Relaxed structures from a DFT study of the aqueous cleavage of the Ge-O bond of Ge(OH)F2-OGe(OH)3 (a cluster model of GeO2) by H2O2 (keeping its O-O bond); 3 further explicit waters

They can include metastable forms and fragments. Learned potentials proposed many of the starting structures.

The reactants' complex (2 F, 2 Ge, 12 H and 10 O atoms, singlet), relaxed in B3LYP-D4 in a continuum of water:
26
pbc="F F F"
O -0.434 1.593 1.8
Ge 0.565 1.913 0.394
O -0.015 1.179 -1.113
O 0.666 3.676 0.329
O 2.24 1.306 0.565
Ge 2.934 -0.27 0.81
O 1.891 -1.656 0.937
F 4.157 -0.484 -0.421
F 3.864 -0.223 2.285
O 0.681 -1.178 -2.199
O 0.438 -2.16 -1.175
O -2.7 0.847 -1.212
O -0.696 -1.049 2.098
O -2.018 -1.652 -0.293
H -0.566 0.61 1.945
H -1.006 1.139 -1.167
H 1.109 3.999 -0.473
H 1.362 -1.845 0.095
H 0.511 -0.309 -1.74
H -2.725 -2.307 -0.398
H -3.131 0.94 -2.077
H -3.22 1.398 -0.605
H 0.214 -1.324 1.872
H -1.227 -1.318 1.315
H -2.37 -0.801 -0.65
H -0.524 -2.025 -0.922

The products' complex (2 F, 2 Ge, 12 H and 10 O atoms, singlet), relaxed in B3LYP-D4 in a continuum of water:
26
pbc="F F F"
O 1.301 0.229 -3.643
Ge 0.843 -0.06 -1.957
O 2.044 -1.225 -1.399
O 0.973 1.358 -0.898
O -0.854 -0.598 -1.834
Ge 0.428 -1.747 2.013
O -0.942 -2.427 1.106
F 0.425 -1.964 3.77
F 1.49 -3.199 1.759
O 1.764 0.659 1.57
O 1.864 -0.768 1.399
O -1.242 2.883 -0.492
O -2.179 0.417 0.347
O -0.645 -0.132 2.251
H 0.605 0.682 -4.147
H 2.119 -1.183 -0.42
H 0.155 1.917 -0.826
H -0.716 -3.308 0.766
H -0.017 0.622 2.293
H -1.993 1.358 0.127
H -1.094 3.603 0.142
H -1.665 3.301 -1.26
H -1.811 -0.07 -0.427
H -1.301 0.086 1.448
H 1.496 0.968 0.656
H -1.049 -1.404 -2.341

An intermediate (2 F, 2 Ge, 12 H and 10 O atoms, singlet), relaxed in B3LYP-D4 in a continuum of water:
26
pbc="F F F"
O 0.95 2.393 -0.61
Ge -0.652 1.797 -0.188
O -1.745 3.18 -0.014
O -1.298 0.825 -1.528
O -0.677 0.902 1.34
Ge 0.047 -0.579 1.984
O 1.769 -1.009 1.735
F -1.137 -1.666 2.73
F 0.378 0.158 3.612
O 1.219 -1.32 -1.786
O 0.572 -0.603 -2.853
O 2.753 0.362 -0.437
O -2.792 -1.246 -0.519
O -0.309 -1.656 0.353
H 1.648 1.69 -0.553
H -1.454 3.803 0.673
H -1.943 0.142 -1.218
H 2.284 -0.756 2.52
H -1.259 -1.593 0.05
H -0.127 -0.074 -2.377
H 3.715 0.472 -0.483
H 2.555 -0.108 0.41
H 0.265 -1.497 -0.458
H -3.214 -1.89 -1.111
H 1.902 -0.679 -1.441
H -3.45 -1.048 0.167

An intermediate (2 F, 2 Ge, 12 H and 10 O atoms, singlet), relaxed in B3LYP-D4 in a continuum of water:
26
pbc="F F F"
O -0.525 -1.241 -3.548
Ge -0.949 -0.893 -1.859
O -2.106 0.472 -1.798
O -1.642 -2.388 -1.215
O 0.418 -0.33 -0.913
Ge 1.169 -1.04 0.589
O 0.232 -2.602 0.739
F 2.053 -1.222 2.189
F 2.617 -1.703 -0.266
O 2.983 1.137 1.666
O 2.116 0.817 0.564
O 0.645 2.849 0.459
O -1.778 1.628 0.607
O -0.224 -0.137 1.724
H -0.324 -0.438 -4.055
H -2.939 0.305 -2.269
H -1.078 -2.658 -0.444
H 0.816 -3.37 0.634
H -0.742 -0.767 2.253
H -2.079 1.282 -0.27
H -0.296 2.544 0.468
H 0.766 3.309 -0.386
H -2.565 1.928 1.087
H -0.875 0.503 1.284
H 2.831 0.361 2.253
H 1.476 1.651 0.508

An intermediate (2 F, 2 Ge, 12 H and 10 O atoms, singlet), relaxed in B3LYP-D4 in a continuum of water:
26
pbc="F F F"
O 0.702 2.454 -2.527
Ge 0.008 0.938 -1.925
O -1.559 0.61 -2.69
O 1.231 -0.299 -2.339
O -0.121 0.915 -0.181
Ge -1.34 0.098 0.951
O -1.076 -1.608 0.278
F -2.509 -0.45 2.228
F -2.737 0.437 -0.199
O 1.259 0.583 1.955
O -0.051 0.081 2.338
O 1.169 -2.268 -0.601
O 2.729 -1.613 1.314
O -1.834 2.043 1.637
H 0.063 3.186 -2.513
H -2.225 0.484 -1.981
H 1.35 -0.444 -3.293
H -1.543 -2.283 0.795
H -1.623 2.732 0.983
H 1.301 -1.587 -1.328
H 1.839 -2.05 0.153
H 0.22 -2.042 -0.21
H 2.73 -2.264 2.034
H -1.317 2.269 2.431
H 1.096 0.902 1.029
H 2.237 -0.825 1.663

An intermediate (2 F, 2 Ge, 12 H and 10 O atoms, singlet), relaxed in B3LYP-D4 in a continuum of water:
26
pbc="F F F"
O -0.103 -0.023 -3.498
Ge -0.763 -0.376 -1.901
O -2.024 0.787 -1.419
O -1.239 -2.063 -1.912
O 0.462 -0.162 -0.598
Ge 0.945 -1.385 1.025
O -0.578 -2.329 0.648
F 1.378 -2.366 2.492
F 1.923 -2.409 -0.099
O 2.25 0.971 1.859
O 2.475 -0.292 1.195
O 1.741 2.143 -0.557
O -2.253 0.88 1.315
O -0.058 -0.13 2.173
H -0.068 0.928 -3.694
H -2.809 0.778 -1.993
H -1.104 -2.389 -0.98
H -1.301 -2.117 1.258
H 0.575 0.61 2.344
H -2.274 0.856 0.329
H 1.192 2.938 -0.654
H 2.468 2.245 -1.192
H -3.003 0.336 1.603
H -0.927 0.269 1.797
H 2.15 1.584 1.088
H 0.95 0.717 -0.631

An intermediate (2 F, 2 Ge, 12 H and 10 O atoms, singlet), relaxed in B3LYP-D4 in a continuum of water:
26
pbc="F F F"
O 1.793 0.121 1.793
Ge 1.2 -1.325 0.923
O -0.187 -1.941 1.861
O 2.469 -2.534 0.675
O 0.769 -0.695 -0.654
Ge -0.722 -0.976 -1.616
O -0.606 -1.89 -3.145
F -0.364 0.644 -2.528
F -1.102 -2.541 -0.711
O 0.231 2.675 -0.985
O 1.66 2.757 -1.124
O -1.966 0.309 1.663
O -0.078 1.961 1.512
O -2.273 -0.282 -1.012
H 2.133 -0.062 2.686
H -0.726 -2.509 1.277
H 2.717 -2.998 1.493
H -0.404 -1.29 -3.881
H -0.007 1.913 -1.584
H 1.766 3.54 -1.694
H -2.188 0.11 0.719
H -1.477 -0.491 1.951
H -0.912 1.314 1.578
H 0.712 1.364 1.694
H -2.442 0.575 -1.436
H 0.006 2.251 0.544

A reactant or product on its own (2 F, 1 Ge, 2 H and 3 O atoms, singlet), relaxed in B3LYP-D4 in a continuum of water:
8
pbc="F F F"
O -1.197 -1.685 -0.497
O -0.076 -1.233 0.304
Ge 0.324 0.435 -0.204
O 1.706 1.083 0.631
F -1.104 1.425 -0.077
F 0.707 0.456 -1.899
H -1.929 -1.655 0.15
H 1.57 1.175 1.592
